Relaxed structures: Cr(110) on Mg2SiO4(100) (olivine structure)

The metal film is strained to fit the substrate, and the learned potential PET-MAD placed it. DFT then relaxed the substrate's upper half and the film's two nearest planes, with the rest of the film rigid.

The substrate's slab alone (32 Mg, 64 O and 16 Si atoms), relaxed in r2SCAN+rVV10:
112
Lattice="0 -9.4864 0 11.9114 -4.7432 0 0 0 27.9183" pbc="T T F"
Mg 10.42 -11.657 5.5
Mg 4.464 -6.914 5.5
Mg 10.42 -6.914 5.5
Mg 4.464 -2.17 5.5
O 6.11 -10.821 5.678
O 8.774 -10.82 5.678
O 0.155 -6.078 5.678
O 2.818 -6.077 5.678
O 6.11 -6.078 5.678
O 8.774 -6.077 5.678
O 0.155 -1.334 5.678
O 2.818 -1.334 5.678
Si 7.442 -11.473 6.356
Si 1.487 -6.73 6.356
Si 7.442 -6.73 6.356
Si 1.487 -1.987 6.356
O 1.487 -8.321 6.511
O 7.443 -8.321 6.511
O 1.487 -3.578 6.511
O 7.443 -3.578 6.511
O 10.421 -12.975 6.859
O 4.465 -8.232 6.859
O 10.421 -8.232 6.859
O 4.465 -3.489 6.859
Mg 0.048 -9.463 7.341
Mg 2.926 -9.463 7.342
Mg 6.004 -9.463 7.341
Mg 8.882 -9.463 7.342
Mg 0.048 -4.72 7.341
Mg 2.926 -4.72 7.342
Mg 6.004 -4.72 7.341
Mg 8.882 -4.72 7.342
O 7.443 -10.767 7.875
O 1.487 -6.024 7.875
O 7.443 -6.024 7.875
O 1.487 -1.28 7.875
O 4.465 -10.618 8.245
O 10.421 -10.618 8.245
O 4.465 -5.875 8.245
O 10.421 -5.875 8.245
Si 10.421 -12.225 8.363
Si 4.465 -7.482 8.363
Si 10.421 -7.482 8.363
Si 4.465 -2.739 8.363
O 11.719 -12.931 9.05
O 5.763 -8.188 9.05
O 11.719 -8.188 9.05
O 5.763 -3.444 9.05
O 9.124 -12.931 9.05
O 3.168 -8.188 9.05
O 9.124 -8.188 9.05
O 3.168 -3.445 9.05
Mg 7.445 -11.899 9.618
Mg 1.489 -7.156 9.618
Mg 7.445 -7.156 9.618
Mg 1.489 -2.413 9.618
Mg 4.465 -9.517 10.202
Mg 10.421 -9.517 10.202
Mg 4.465 -4.774 10.202
Mg 10.421 -4.774 10.202
O 2.785 -10.557 10.746
O 6.145 -10.557 10.746
O 8.741 -10.557 10.746
O 0.189 -5.814 10.746
O 2.785 -5.814 10.746
O 6.145 -5.814 10.746
O 8.741 -5.814 10.746
O 0.189 -1.071 10.746
Si 1.487 -9.851 11.431
Si 7.443 -9.851 11.431
Si 1.487 -5.108 11.431
Si 7.443 -5.108 11.431
O 1.487 -8.244 11.55
O 7.443 -8.244 11.55
O 1.487 -3.5 11.55
O 7.443 -3.5 11.55
O 10.42 -13.131 11.928
O 4.465 -8.388 11.928
O 10.42 -8.388 11.928
O 4.465 -3.645 11.928
Mg 5.905 -11.829 12.455
Mg 8.98 -11.829 12.456
Mg 11.861 -11.829 12.455
Mg 3.024 -7.086 12.456
Mg 5.905 -7.086 12.455
Mg 8.98 -7.086 12.456
Mg 11.861 -7.086 12.455
Mg 3.024 -2.343 12.456
O 7.443 -10.599 12.938
O 1.487 -5.856 12.938
O 7.443 -5.856 12.938
O 1.487 -1.113 12.938
O 4.465 -10.686 13.286
O 10.42 -10.686 13.286
O 4.465 -5.943 13.286
O 10.42 -5.943 13.286
Si 4.465 -9.096 13.447
Si 10.42 -9.096 13.447
Si 4.465 -4.352 13.447
Si 10.42 -4.353 13.447
O 11.752 -13.187 14.124
O 3.132 -8.444 14.124
O 5.796 -8.444 14.124
O 9.088 -8.444 14.124
O 11.752 -8.444 14.124
O 3.132 -3.7 14.124
O 5.796 -3.7 14.124
O 9.088 -3.7 14.124
Mg 1.487 -9.281 14.296
Mg 7.442 -9.281 14.296
Mg 1.487 -4.537 14.296
Mg 7.442 -4.537 14.296

The strained film alone (72 Cr atoms), relaxed in r2SCAN+rVV10:
72
Lattice="0 -9.4864 0 11.9114 -4.7432 0 0 0 27.9183" pbc="T T F"
Cr 10.785 -12.588 16.345
Cr 6.814 -11.008 16.345
Cr 9.461 -10.48 16.345
Cr 2.844 -9.426 16.345
Cr 5.491 -8.899 16.345
Cr 8.138 -8.372 16.345
Cr 10.785 -7.845 16.345
Cr 1.52 -7.318 16.345
Cr 4.167 -6.791 16.345
Cr 6.814 -6.264 16.345
Cr 9.461 -5.737 16.345
Cr 0.197 -5.21 16.345
Cr 2.844 -4.683 16.345
Cr 5.491 -4.156 16.345
Cr 8.138 -3.629 16.345
Cr 1.52 -2.575 16.345
Cr 4.167 -2.048 16.345
Cr 0.197 -0.467 16.345
Cr 8.8 -11.798 18.421
Cr 11.447 -11.271 18.421
Cr 4.829 -10.217 18.421
Cr 7.476 -9.69 18.421
Cr 10.123 -9.163 18.421
Cr 0.859 -8.636 18.421
Cr 3.506 -8.109 18.421
Cr 6.153 -7.582 18.421
Cr 8.8 -7.055 18.421
Cr 11.447 -6.528 18.421
Cr 2.182 -6.001 18.421
Cr 4.829 -5.474 18.421
Cr 7.476 -4.947 18.421
Cr 10.123 -4.42 18.421
Cr 0.859 -3.893 18.421
Cr 3.506 -3.366 18.421
Cr 6.153 -2.839 18.421
Cr 2.182 -1.258 18.421
Cr 10.785 -12.588 20.502
Cr 6.814 -11.007 20.502
Cr 9.461 -10.48 20.502
Cr 2.844 -9.426 20.502
Cr 5.491 -8.899 20.502
Cr 8.138 -8.372 20.502
Cr 10.785 -7.845 20.502
Cr 1.52 -7.318 20.502
Cr 4.167 -6.791 20.502
Cr 6.814 -6.264 20.502
Cr 9.461 -5.737 20.502
Cr 0.197 -5.21 20.502
Cr 2.844 -4.683 20.502
Cr 5.491 -4.156 20.502
Cr 8.138 -3.629 20.502
Cr 1.52 -2.575 20.502
Cr 4.167 -2.048 20.502
Cr 0.197 -0.467 20.502
Cr 8.8 -11.798 22.585
Cr 11.447 -11.271 22.585
Cr 4.829 -10.217 22.585
Cr 7.476 -9.69 22.585
Cr 10.123 -9.163 22.585
Cr 0.859 -8.636 22.585
Cr 3.506 -8.109 22.585
Cr 6.153 -7.582 22.585
Cr 8.8 -7.055 22.585
Cr 11.447 -6.528 22.585
Cr 2.182 -6.001 22.585
Cr 4.829 -5.474 22.585
Cr 7.476 -4.947 22.585
Cr 10.123 -4.42 22.585
Cr 0.859 -3.893 22.585
Cr 3.506 -3.366 22.585
Cr 6.153 -2.839 22.585
Cr 2.182 -1.258 22.585
